Relaxed point defects in C2H3ON2 (Cmcm)

Each is one defect in a periodic cell, named by the atoms that it adds and removes. Nearby atoms may have rearranged, and its site needn't be the most stable one. Unless it was free, the lattice is the bulk crystal's, which may come from another functional.

One interstitial C atom (C33H48N32O16, charge -2), loosely relaxed in r2SCAN+rVV10:
129
Lattice="7.4033 -6.9974 0 -7.4033 -6.9974 0 0 0 -10.5477" pbc="T T T"
O 3.367 -5.949 -10.378
O -3.626 -5.606 -10.187
O 0.025 -1.992 -10.074
O 0.036 -8.551 -9.97
C 3.695 -9.238 -9.891
C -3.66 -9.055 -9.821
C -0.028 -5.411 -9.767
C -0.23 -12.224 -9.673
H -5.549 -5.781 -9.673
H 2.019 -5.808 -9.61
H 1.633 -9.376 -9.532
H -1.605 -9.241 -9.472
H 5.315 -6.134 -9.539
H -2.086 -5.786 -9.526
H -1.653 -2.504 -9.538
H 1.691 -2.42 -9.524
N 0.955 -12.795 -9.19
N 2.583 -9.508 -9.162
N -2.606 -2.564 -9.159
N -4.76 -9.463 -9.136
N -2.553 -9.315 -9.081
N -1.139 -5.792 -9.082
N 1.098 -5.72 -9.075
N 6.082 -5.797 -8.952
H 6.195 -7.705 -8.081
H -6.179 -7.572 -8.111
H -1.224 -7.568 -7.973
H 1.229 -7.538 -8.035
C -6.674 -6.602 -8.03
H -2.383 -11.069 -7.942
H 2.429 -11.146 -7.87
C 2.893 -10.159 -7.911
C -2.853 -10.082 -7.889
C 6.574 -6.693 -7.941
C -0.789 -6.571 -7.919
C 0.778 -6.551 -7.935
H -2.527 -4.201 -7.855
H 2.562 -4.124 -7.862
C -2.944 -3.197 -7.907
C 2.984 -3.119 -7.896
N -4.76 -9.373 -6.696
N 2.581 -9.392 -6.719
N 4.801 -9.437 -6.718
N -6.32 -5.984 -6.742
N -1.105 -5.942 -6.651
N -2.543 -9.404 -6.648
N 6.295 -6.245 -6.578
N 1.107 -5.966 -6.65
H -5.361 -5.868 -6.394
H 1.65 -9.365 -6.28
H 5.348 -5.975 -6.282
H -2.066 -5.84 -6.284
H 2.068 -5.814 -6.303
H -1.654 -2.369 -6.326
H 1.692 -2.317 -6.306
H -1.605 -9.372 -6.227
C 0.001 -12.775 -5.957
C 3.699 -9.058 -6.023
C -3.66 -9.043 -5.972
C 0.005 -5.617 -5.947
O -3.696 -5.458 -5.773
O 3.67 -5.385 -5.777
O 0.032 -2.067 -5.637
O 0.041 -9.094 -5.543
O 3.712 -8.49 -4.907
O 0.022 -12.257 -4.811
O -3.671 -8.49 -4.848
O 0.009 -5.092 -4.808
C -3.698 -4.934 -4.625
C 3.703 -4.887 -4.618
C 0.025 -1.507 -4.513
C 0.036 -8.484 -4.445
H -1.635 -11.824 -4.262
H 1.649 -11.768 -4.251
H -1.631 -4.709 -4.297
H -5.325 -8.196 -4.209
H -2.023 -8.197 -4.163
H 2.081 -8.174 -4.165
H 5.379 -8.192 -4.229
H 1.665 -4.619 -4.245
N -2.576 -11.546 -3.956
N -4.795 -4.587 -3.926
N -2.585 -4.611 -3.924
N 2.616 -4.581 -3.861
N -1.073 -8.071 -3.79
N -1.085 -1.164 -3.816
N 1.131 -1.146 -3.814
N 1.143 -8.119 -3.749
H -1.212 -6.305 -2.67
H 1.241 -6.278 -2.748
C -2.903 -3.952 -2.663
H -2.492 -2.941 -2.656
H 2.752 -2.808 -2.723
C -2.88 -11.19 -2.579
C 2.939 -11.018 -2.624
C -6.605 -7.424 -2.597
C 6.641 -7.441 -2.598
C -0.754 -7.292 -2.612
C 0.812 -7.271 -2.614
H 6.164 -6.461 -2.562
H -6.162 -6.426 -2.59
C 3.003 -3.865 -2.629
H 2.464 -10.037 -2.528
H -2.264 -10.329 -2.284
N 4.646 -5.283 -1.64
N -4.79 -4.857 -1.49
N -2.544 -4.674 -1.475
N -1.068 -7.921 -1.353
N 2.562 -4.411 -1.386
N -1.083 -1.165 -1.385
N 1.128 -1.123 -1.372
N 1.14 -7.794 -1.314
H 1.59 -4.463 -1.071
H 1.301 -11.336 -1.045
O 0.406 -10.798 -0.998
H -5.324 -8.163 -0.981
H 5.368 -8.21 -1
H -2.019 -8.006 -0.976
H 2.094 -7.976 -0.986
H -1.627 -4.601 -1.018
C 3.549 -5.288 -0.908
C -3.679 -5.086 -0.795
C 0.023 -1.468 -0.666
C 0.042 -8.149 -0.604
O 3.708 -8.775 -0.5
O -3.665 -8.522 -0.403
H -1.487 -11.083 -0.266
O -0.038 -4.851 -0.339
C -0.454 -11.327 -0.089

One interstitial C atom (C33H48N32O16, charge -1, atomic moments summing to 0.6 μB), loosely relaxed in r2SCAN+rVV10:
129
Lattice="7.4033 -6.9974 0 -7.4033 -6.9974 0 0 0 -10.5477" pbc="T T T"
O 3.494 -5.839 -10.227
O -3.711 -5.434 -10.193
O 0.025 -2.013 -10.102
O 0.027 -8.691 -9.982
C 3.704 -9.201 -9.864
C -3.683 -9.013 -9.776
C -0.031 -5.487 -9.792
C -0.323 -12.309 -9.731
H -5.623 -5.637 -9.667
H 2.034 -5.82 -9.57
H 1.638 -9.331 -9.499
H 5.107 -5.91 -9.451
H -2.085 -5.814 -9.499
H -1.646 -2.484 -9.529
H 1.674 -2.396 -9.504
H -1.622 -9.172 -9.418
N 0.847 -12.878 -9.32
N 2.591 -9.503 -9.149
N -4.785 -9.411 -9.092
N -2.574 -9.309 -9.052
N -1.137 -5.871 -9.099
N 1.09 -5.794 -9.095
N -2.596 -2.521 -9.134
N 6.032 -5.788 -8.99
H -6.265 -7.607 -8.159
H 6.078 -7.685 -8.085
C -6.748 -6.632 -8.093
H 1.233 -7.578 -8
C 6.503 -6.689 -7.957
H -2.422 -11.053 -7.889
C -2.883 -10.064 -7.855
C 2.899 -10.144 -7.893
H -1.219 -7.603 -7.915
C -0.784 -6.604 -7.906
C 0.782 -6.588 -7.925
H -2.517 -4.181 -7.857
H 2.531 -4.103 -7.855
C -2.937 -3.176 -7.891
C 2.955 -3.099 -7.864
H 2.443 -11.133 -7.838
N 1.05 -12.938 -6.873
N -4.785 -9.376 -6.651
N 2.59 -9.369 -6.709
N 4.806 -9.441 -6.688
N 1.12 -5.965 -6.663
N -1.094 -5.929 -6.663
N -2.569 -9.386 -6.619
N 6.264 -6.193 -6.618
H -5.393 -5.921 -6.508
H 1.655 -9.34 -6.275
H 5.32 -5.968 -6.263
H -2.051 -5.864 -6.282
H 2.081 -5.842 -6.306
H -1.645 -2.359 -6.304
H 1.663 -2.32 -6.27
H -1.628 -9.355 -6.202
C -0.007 -12.734 -6.034
C 3.703 -9.044 -6.003
C 0.022 -5.609 -5.96
C -3.684 -9.048 -5.927
O -3.704 -5.517 -5.786
O 3.697 -5.426 -5.741
O 0.012 -2.02 -5.664
O 0.032 -9.07 -5.559
O 0.07 -12.222 -4.896
O 3.714 -8.475 -4.888
O -3.692 -8.518 -4.793
O 0.032 -5.075 -4.826
C -3.677 -4.958 -4.66
C 3.732 -4.948 -4.572
C 0.01 -1.474 -4.532
C 0.028 -8.481 -4.449
H 1.687 -11.649 -4.317
H -1.6 -4.798 -4.321
H -1.603 -11.825 -4.241
H -5.333 -8.227 -4.202
H 2.072 -8.142 -4.178
H 5.364 -8.133 -4.246
H 1.699 -4.667 -4.21
H -2.033 -8.218 -4.142
N 2.651 -11.472 -4.002
N -2.553 -4.727 -3.93
N 4.855 -4.623 -3.902
N -1.08 -8.101 -3.772
N 1.135 -8.106 -3.758
N 2.644 -4.662 -3.809
N 1.118 -1.162 -3.817
N -1.093 -1.094 -3.847
H -2.347 -2.981 -2.773
C 3.012 -10.899 -2.723
H 1.235 -6.312 -2.673
C -2.834 -3.956 -2.728
H 2.747 -2.875 -2.694
H 2.597 -9.895 -2.625
C -6.607 -7.417 -2.612
C 6.638 -7.424 -2.606
C -0.763 -7.332 -2.588
C 0.804 -7.31 -2.59
H -6.167 -6.419 -2.64
H -1.219 -6.345 -2.642
C 3.023 -3.925 -2.59
C -2.848 -11.209 -2.541
H 6.169 -6.442 -2.531
H -2.252 -10.318 -2.297
N -4.74 -4.721 -1.583
N 4.725 -5.247 -1.54
N -2.528 -4.619 -1.481
N -1.084 -1.192 -1.416
N 1.127 -1.089 -1.374
N -1.081 -7.968 -1.332
N 1.132 -7.897 -1.311
N 2.599 -4.46 -1.334
H 1.689 -11.548 -1.192
O 0.298 -11.021 -1.103
H -5.325 -8.151 -0.987
H 5.372 -8.222 -1.017
H -2.033 -8.05 -0.954
H 2.089 -8.061 -0.976
H -1.593 -4.645 -1.045
H 1.632 -4.508 -1.008
C 3.626 -5.247 -0.811
C -3.66 -4.965 -0.809
C 0.023 -1.476 -0.689
C 0.03 -8.24 -0.607
O 3.714 -8.727 -0.47
O -0.048 -4.937 -0.368
O -3.682 -8.458 -0.349
C -0.539 -11.349 -0.198
H -1.52 -10.881 -0.165

One interstitial H atom (C32H49N32O16, charge +1), loosely relaxed in r2SCAN+rVV10:
129
Lattice="7.4033 -6.9974 0 -7.4033 -6.9974 0 0 0 -10.5477" pbc="T T T"
O 0 -1.983 -10.167
O -0.001 -8.947 -10.119
O -3.694 -5.489 -10.109
O 3.693 -5.49 -10.109
C 0 -12.616 -9.854
C -3.726 -9.054 -9.854
C 3.725 -9.053 -9.853
C 0 -5.594 -9.805
H -1.672 -9.364 -9.544
H 1.672 -9.364 -9.542
H -5.336 -5.888 -9.531
H -2.058 -5.881 -9.502
H 2.057 -5.88 -9.499
H 5.335 -5.889 -9.534
H -1.619 -2.317 -9.546
H 1.619 -2.319 -9.545
N -2.625 -9.438 -9.162
N 2.624 -9.438 -9.16
N -6.293 -5.978 -9.154
N 6.293 -5.98 -9.157
N -4.837 -9.367 -9.137
N 4.837 -9.365 -9.138
N -1.109 -5.946 -9.107
N 1.108 -5.944 -9.103
H -2.546 -11.145 -7.952
H 2.545 -11.145 -7.95
C -2.961 -10.137 -7.946
C 2.96 -10.137 -7.943
H -1.232 -7.679 -7.938
H 1.232 -7.678 -7.937
H -6.159 -7.63 -7.857
H 6.16 -7.631 -7.858
C -0.784 -6.685 -7.908
C 0.784 -6.684 -7.905
C -6.618 -6.645 -7.923
C 6.618 -6.645 -7.926
H -2.411 -4.09 -7.944
H 2.41 -4.09 -7.941
C -2.877 -3.104 -7.933
C 2.877 -3.104 -7.931
N -1.109 -12.855 -6.73
N 1.111 -12.856 -6.727
N -4.827 -9.408 -6.69
N -2.62 -9.44 -6.723
N 2.615 -9.439 -6.722
N 4.826 -9.409 -6.692
N -1.105 -6.015 -6.665
N 1.108 -6.016 -6.661
H -1.685 -9.408 -6.326
H 1.68 -9.405 -6.326
H -2.059 -5.888 -6.306
H 2.062 -5.888 -6.303
H -5.336 -5.725 -6.335
H 5.338 -5.725 -6.337
H -1.63 -2.333 -6.291
H 1.629 -2.332 -6.29
C 0 -12.429 -6.138
C -3.712 -9.092 -5.992
C 3.71 -9.093 -5.995
C 0.001 -5.649 -5.97
O -3.741 -5.433 -5.687
O 3.745 -5.432 -5.684
O -0.001 -1.91 -5.694
O -0.002 -9.314 -5.498
H 0.001 -10.537 -5.281
O 0.002 -11.675 -5.065
O -3.676 -8.57 -4.852
O 3.671 -8.571 -4.855
O 0.001 -5.086 -4.849
C -0.001 -1.347 -4.573
C -3.696 -4.914 -4.545
C 3.697 -4.914 -4.542
C -0.001 -8.57 -4.428
H -1.63 -4.682 -4.257
H 1.631 -4.681 -4.256
H -1.683 -11.58 -4.205
H 1.687 -11.577 -4.204
H -2.066 -8.271 -4.215
H 2.064 -8.271 -4.212
H -5.343 -8.115 -4.234
H 5.339 -8.114 -4.237
N -6.298 -7.979 -3.879
N 6.294 -7.976 -3.882
N -2.576 -4.6 -3.855
N 2.577 -4.599 -3.853
N -1.11 -8.143 -3.826
N 1.108 -8.144 -3.823
N -4.783 -4.56 -3.808
N 4.787 -4.562 -3.809
H -1.243 -6.38 -2.685
H 1.241 -6.38 -2.684
C -2.97 -10.852 -2.595
C 2.97 -10.851 -2.592
H -2.566 -9.839 -2.6
H 2.566 -9.838 -2.597
C -0.785 -7.367 -2.628
C 0.784 -7.367 -2.625
C -6.62 -7.318 -2.631
C 6.619 -7.319 -2.633
H -6.171 -6.324 -2.592
H 6.171 -6.325 -2.591
C -2.868 -3.908 -2.612
C 2.868 -3.908 -2.609
H -2.39 -2.928 -2.598
H 2.389 -2.927 -2.596
N -1.109 -8.039 -1.397
N 1.108 -8.037 -1.393
N -2.563 -4.65 -1.407
N 2.562 -4.652 -1.406
N -4.776 -4.536 -1.369
N 4.776 -4.536 -1.372
N -1.109 -1.072 -1.441
N 1.108 -1.069 -1.437
H -1.674 -11.611 -0.996
H 1.673 -11.611 -0.994
H -5.346 -8.13 -1.04
H -2.065 -8.119 -1.016
H 2.064 -8.117 -1.012
H 5.345 -8.131 -1.043
H -1.616 -4.707 -1
H 1.615 -4.708 -0.999
C -0.001 -8.398 -0.695
C -3.677 -4.942 -0.688
C 3.678 -4.943 -0.689
C -0.001 -1.427 -0.742
O -0.001 -12.059 -0.426
O -3.712 -8.506 -0.433
O 3.713 -8.505 -0.432
O -0.001 -5.043 -0.382

One interstitial H atom (C32H49N32O16, charge -1), loosely relaxed in r2SCAN+rVV10:
129
Lattice="7.4033 -6.9974 0 -7.4033 -6.9974 0 0 0 -10.5477" pbc="T T T"
O 0.023 -2.076 -10.163
O -0.045 -8.922 -10.096
O -3.676 -5.605 -10.138
O 3.696 -5.353 -10.132
C -0.008 -12.531 -9.823
C -3.717 -9.044 -9.824
C 0.012 -5.588 -9.838
C 3.543 -8.656 -9.713
H -1.854 -2.26 -9.621
H -1.656 -9.293 -9.508
H -2.052 -5.9 -9.542
H -5.35 -5.826 -9.509
H 2.062 -5.817 -9.507
H 5.347 -5.824 -9.522
H 1.627 -2.346 -9.528
H 1.632 -9.523 -9.432
N 2.622 -9.738 -9.294
H 3.193 -7.682 -9.302
N -1.095 -5.975 -9.159
N 1.097 -12.916 -9.136
N -1.116 -12.85 -9.108
N -4.828 -9.381 -9.116
N -2.608 -9.371 -9.112
N 1.117 -5.878 -9.104
N 4.787 -9.014 -8.992
H -2.336 -3.971 -8.219
C 2.997 -10.195 -8.004
H 1.233 -7.639 -7.96
H 6.135 -7.595 -7.971
C -2.866 -3.042 -8.005
H -2.486 -11.083 -7.904
C -2.93 -10.086 -7.896
H -6.197 -7.614 -7.911
H -1.221 -7.632 -7.884
C -6.637 -6.617 -7.913
C -0.775 -6.638 -7.918
C 0.792 -6.642 -7.915
C 6.605 -6.61 -7.914
H 2.464 -4.084 -7.892
C 2.906 -3.086 -7.896
H 2.658 -11.219 -7.832
N 2.626 -9.369 -6.815
N -1.116 -12.933 -6.672
N 1.096 -12.908 -6.69
N -4.821 -9.378 -6.672
N -2.605 -9.39 -6.668
N 1.118 -5.99 -6.668
N -1.093 -5.886 -6.719
N -2.586 -2.629 -6.631
H 1.684 -9.363 -6.412
H -1.654 -9.323 -6.276
H 2.069 -5.904 -6.284
H 5.338 -5.865 -6.282
H -5.355 -5.837 -6.303
H -2.046 -5.786 -6.34
H -1.645 -2.389 -6.302
H 1.631 -2.291 -6.285
C -0.01 -12.578 -5.977
C 3.706 -9.164 -6.018
C -3.713 -9.04 -5.964
C 0.013 -5.58 -5.996
O -0.011 -8.992 -5.676
O -3.703 -5.516 -5.675
O 3.699 -5.464 -5.668
O 0.004 -1.919 -5.681
O 3.678 -8.63 -4.873
O 0.019 -5.018 -4.874
O -0.01 -12.039 -4.843
O -3.712 -8.498 -4.834
C 3.702 -4.888 -4.555
C 0.024 -8.446 -4.549
C -3.702 -4.964 -4.55
C -0.04 -1.388 -4.546
H 1.644 -4.615 -4.251
H 1.645 -11.676 -4.233
H -1.641 -11.632 -4.238
H 2.089 -8.308 -4.234
H 5.291 -8.264 -4.231
H -5.407 -8.023 -4.213
H -2.013 -8.049 -4.236
H -1.652 -4.68 -4.243
N -2.595 -11.519 -3.862
N -1.058 -7.99 -3.865
N -4.805 -4.583 -3.859
N 2.596 -4.513 -3.868
N 1.145 -8.207 -3.822
N -6.364 -7.954 -3.848
N -2.594 -4.648 -3.832
N -1.167 -1.14 -3.833
C -2.918 -10.796 -2.65
H -2.473 -9.8 -2.664
H 1.379 -6.476 -2.653
C 2.917 -3.797 -2.652
H 2.478 -2.798 -2.663
C 2.924 -10.946 -2.599
C 0.873 -7.443 -2.616
C 6.509 -7.425 -2.594
C -6.732 -7.314 -2.601
C -0.691 -7.338 -2.627
H 5.999 -6.46 -2.59
H -6.36 -6.291 -2.567
H -1.067 -6.314 -2.607
C -2.917 -3.939 -2.607
H -2.484 -2.94 -2.602
H 2.48 -9.954 -2.529
N -2.594 -11.486 -1.423
N -1.062 -8.052 -1.429
N 1.163 -8.123 -1.371
N -4.796 -4.741 -1.429
N -2.583 -4.647 -1.393
N 2.593 -4.488 -1.425
N -1.186 -1.167 -1.384
N 1.04 -1.048 -1.417
H 1.686 -11.684 -0.977
H -1.645 -11.563 -1.028
H 2.162 -8.275 -1.01
H 5.224 -8.295 -0.995
H -5.414 -8.081 -1.028
H -2.008 -8.063 -1.032
H -1.635 -4.682 -0.996
H 1.643 -4.588 -1.042
C 0.029 -8.417 -0.69
C -3.684 -5.028 -0.701
C 3.7 -4.831 -0.719
C -0.048 -1.485 -0.715
O 3.694 -8.566 -0.514
O -0.012 -11.975 -0.399
O -3.717 -8.518 -0.412
O 0.022 -5.052 -0.423

One interstitial H atom (C32H49N32O16, charge -3), loosely relaxed in r2SCAN+rVV10:
129
Lattice="7.4033 -6.9974 0 -7.4033 -6.9974 0 0 0 -10.5477" pbc="T T T"
O 0.016 -2.143 -10.303
O -3.645 -5.598 -10.177
O 3.673 -5.364 -10.165
O -0.051 -8.903 -10.071
C 0.007 -5.591 -9.861
C -3.73 -9.088 -9.794
C -0.007 -12.503 -9.679
C 3.474 -8.705 -9.728
H -1.901 -2.226 -9.713
H -2.058 -5.875 -9.567
H -1.691 -9.423 -9.464
H 2.057 -5.805 -9.524
H 1.612 -2.279 -9.51
H 1.642 -9.672 -9.377
H 5.373 -5.863 -9.419
H -5.369 -5.78 -9.391
N 2.643 -9.851 -9.283
H 3.07 -7.765 -9.292
N -1.103 -5.96 -9.177
N -2.651 -9.538 -9.109
N -4.857 -9.311 -9.066
N 4.761 -8.978 -9.06
N 1.11 -5.879 -9.125
N -1.111 -12.847 -8.973
N 1.101 -12.84 -8.978
H -2.193 -3.843 -8.172
C 3.074 -10.247 -7.981
H 6.231 -7.675 -7.984
C -2.803 -2.953 -8.001
H -6.196 -7.636 -7.918
H -1.229 -7.612 -7.888
H 1.219 -7.622 -7.945
C -0.786 -6.615 -7.927
C 0.782 -6.622 -7.92
H 2.822 -11.289 -7.768
H -2.643 -11.187 -7.797
C -3.013 -10.161 -7.848
C 6.632 -6.679 -7.806
C -6.628 -6.644 -7.792
H 2.303 -3.984 -7.821
C 2.825 -3.025 -7.826
N 2.646 -9.417 -6.833
N -2.622 -9.415 -6.682
N -1.11 -5.858 -6.736
N 1.104 -5.948 -6.688
N -4.853 -9.291 -6.601
N -2.549 -2.449 -6.649
N 6.257 -6.111 -6.537
N -6.305 -6.037 -6.526
H 1.721 -9.515 -6.405
H -1.685 -9.462 -6.266
H 2.052 -5.885 -6.271
H -2.061 -5.779 -6.331
H -1.595 -2.186 -6.311
H 5.355 -6.421 -6.182
H -5.393 -6.303 -6.161
H 1.518 -2.049 -6.241
C 3.704 -9.104 -6.028
C -3.703 -8.995 -5.952
C -0.004 -5.556 -6.006
O 0.105 -1.687 -5.919
O 0.008 -8.959 -5.66
O -3.615 -5.519 -5.668
C -0.028 -13.246 -5.574
O 3.593 -5.559 -5.65
O 3.603 -8.577 -4.893
O -0.003 -5.013 -4.882
C 0.027 -0.751 -4.932
O -3.594 -8.42 -4.846
O -0.065 -12.306 -4.585
C -3.707 -4.958 -4.556
C 3.7 -4.952 -4.562
C 0.033 -8.431 -4.527
H 5.373 -7.767 -4.383
H -1.541 -11.89 -4.267
H -5.375 -7.546 -4.278
H 1.687 -4.468 -4.26
H 1.567 -11.86 -4.245
H 2.09 -8.274 -4.223
H -2.017 -8.06 -4.247
H -1.697 -4.496 -4.241
N 6.292 -7.982 -4.001
N -6.281 -7.86 -3.937
N -4.856 -4.659 -3.898
N 4.853 -4.64 -3.924
N 1.149 -8.187 -3.792
N -1.063 -7.999 -3.85
N -2.631 -4.555 -3.822
N 2.625 -4.501 -3.848
H 2.655 -2.714 -2.76
C -2.824 -10.893 -2.708
H -2.292 -9.94 -2.716
C 6.564 -7.382 -2.719
C -6.695 -7.277 -2.686
C 3.016 -3.741 -2.691
H -2.67 -2.811 -2.659
C 2.823 -10.991 -2.636
H 2.292 -10.041 -2.574
C 0.857 -7.424 -2.591
C -0.71 -7.336 -2.617
H 1.349 -6.449 -2.634
H 6.084 -6.412 -2.584
H -1.092 -6.313 -2.606
H -6.363 -6.25 -2.553
C -3.023 -3.84 -2.632
N -1.149 -1.225 -1.552
N 4.849 -4.604 -1.465
N 1.066 -1.057 -1.503
N -1.07 -8.044 -1.41
N -4.835 -4.793 -1.448
N -2.638 -4.497 -1.399
N 2.646 -4.35 -1.426
N 1.158 -8.098 -1.342
H 5.305 -8.304 -1.143
H -5.401 -8.106 -1.096
H 1.686 -4.477 -1.091
H 1.654 -11.775 -0.974
H -1.621 -11.685 -1.032
H 2.202 -8.291 -0.978
H -2.018 -8.091 -1.019
H -1.678 -4.558 -1.046
C -0.026 -1.525 -0.849
C 0.026 -8.4 -0.669
C -3.701 -4.996 -0.726
C 3.718 -4.828 -0.747
O 3.568 -8.591 -0.532
O 0.017 -5.08 -0.456
O -3.693 -8.558 -0.381
O -0.014 -11.952 -0.267

One interstitial O atom (C32H48N32O17, charge +2), loosely relaxed in r2SCAN+rVV10:
129
Lattice="7.4033 -6.9974 0 -7.4033 -6.9974 0 0 0 -10.5477" pbc="T T T"
O -3.822 -5.421 -10.156
O 0.38 -9.005 -10.104
O 3.356 -5.409 -10.122
O 0.083 -2.131 -10.142
C -0.177 -5.494 -9.928
C -0.164 -12.634 -9.847
C 3.907 -9.156 -9.822
C -3.509 -9.045 -9.82
H -5.511 -5.904 -9.556
H -2.231 -5.785 -9.57
H -1.477 -9.424 -9.491
H 1.708 -9.301 -9.532
H 5.189 -5.925 -9.487
H 2.033 -5.433 -9.546
H -1.509 -2.579 -9.493
H 1.834 -2.304 -9.509
H 2.237 -7.354 -9.189
N -1.265 -5.753 -9.166
N 0.953 -12.951 -9.145
N -2.408 -9.362 -9.078
N -4.624 -9.345 -9.108
N 6.144 -6.035 -9.146
N 1.008 -5.674 -9.134
N -2.491 -2.664 -9.133
N 2.676 -9.19 -8.975
O 2.627 -7.867 -8.45
H 2.485 -11.089 -8.085
C -2.755 -10.059 -7.853
H -6.282 -7.663 -7.934
H 6.075 -7.728 -7.909
H -0.997 -7.445 -7.946
C -6.751 -6.678 -7.927
C 6.49 -6.722 -7.919
C -0.856 -6.349 -7.913
C 0.599 -5.972 -7.908
H 2.643 -4.037 -7.869
C 3.082 -3.037 -7.873
H -2.327 -11.064 -7.848
C 2.988 -10.16 -7.813
H -2.48 -4.23 -7.758
C -2.867 -3.218 -7.836
N 0.965 -12.961 -6.709
N -4.653 -9.325 -6.661
N 6.148 -6.019 -6.704
N 1.023 -5.762 -6.682
N -2.513 -2.405 -6.701
N 2.676 -9.64 -6.551
N -2.433 -9.357 -6.633
N -1.249 -5.834 -6.624
H 5.204 -5.989 -6.313
H -5.496 -5.935 -6.302
H 2.039 -5.588 -6.285
H -1.558 -2.36 -6.301
H 1.798 -2.292 -6.27
H 1.715 -9.428 -6.22
H -1.488 -9.338 -6.225
H -2.217 -5.893 -6.216
C -0.15 -12.651 -5.998
C 3.791 -9.122 -5.94
C -3.547 -9.028 -5.93
C -0.154 -5.602 -5.866
O -3.791 -5.603 -5.659
O 3.413 -5.458 -5.692
O 0.097 -2.087 -5.652
O 0.154 -8.94 -5.646
O -0.161 -12.114 -4.869
O 3.792 -8.518 -4.856
O -3.55 -8.534 -4.78
O -0.103 -5.256 -4.693
C -3.839 -5.001 -4.558
C 3.512 -4.916 -4.555
C 0.136 -8.423 -4.503
C 0.111 -1.511 -4.533
H -1.805 -11.866 -4.279
H 1.493 -11.789 -4.27
H -1.933 -8.267 -4.152
H -5.227 -8.209 -4.234
H 5.467 -8.179 -4.225
H 2.174 -8.033 -4.224
H -1.799 -4.669 -4.184
H 1.512 -4.452 -4.175
N 4.66 -4.765 -3.856
N -4.966 -4.708 -3.862
N -2.763 -4.504 -3.897
N 2.481 -4.38 -3.864
N -0.977 -8.184 -3.766
N 1.227 -7.976 -3.83
N 1.225 -1.162 -3.84
N -0.989 -1.135 -3.836
H 2.217 -9.929 -2.766
C 2.716 -10.896 -2.69
C -3.125 -3.817 -2.684
C 2.917 -3.72 -2.656
H -2.728 -2.801 -2.684
H 2.654 -2.666 -2.677
C -2.952 -10.998 -2.64
H -2.335 -10.098 -2.639
C -6.495 -7.455 -2.613
C -0.68 -7.449 -2.558
C 6.75 -7.434 -2.617
C 0.876 -7.28 -2.617
H -6.03 -6.47 -2.606
H 6.317 -6.433 -2.603
H 1.216 -6.245 -2.643
H -1.231 -6.508 -2.525
N -2.775 -4.514 -1.464
N 2.419 -11.521 -1.413
N 1.309 -7.922 -1.389
N 4.632 -4.748 -1.401
N 2.461 -4.331 -1.425
N -0.983 -1.162 -1.41
N 1.226 -1.176 -1.387
N -0.884 -8.197 -1.324
H 2.281 -8.078 -1.122
H -1.817 -4.627 -1.132
H 1.487 -4.397 -1.126
H -1.835 -11.858 -0.974
H 1.466 -11.676 -1.049
H -5.228 -8.236 -1
H 5.476 -8.237 -1.039
H -1.829 -8.339 -0.926
C 0.274 -8.434 -0.687
C -3.861 -4.885 -0.747
C 3.475 -4.872 -0.724
C 0.11 -1.54 -0.709
O -0.136 -5.123 -0.547
O -0.184 -12.073 -0.418
O -3.49 -8.553 -0.421
O 3.85 -8.641 -0.385
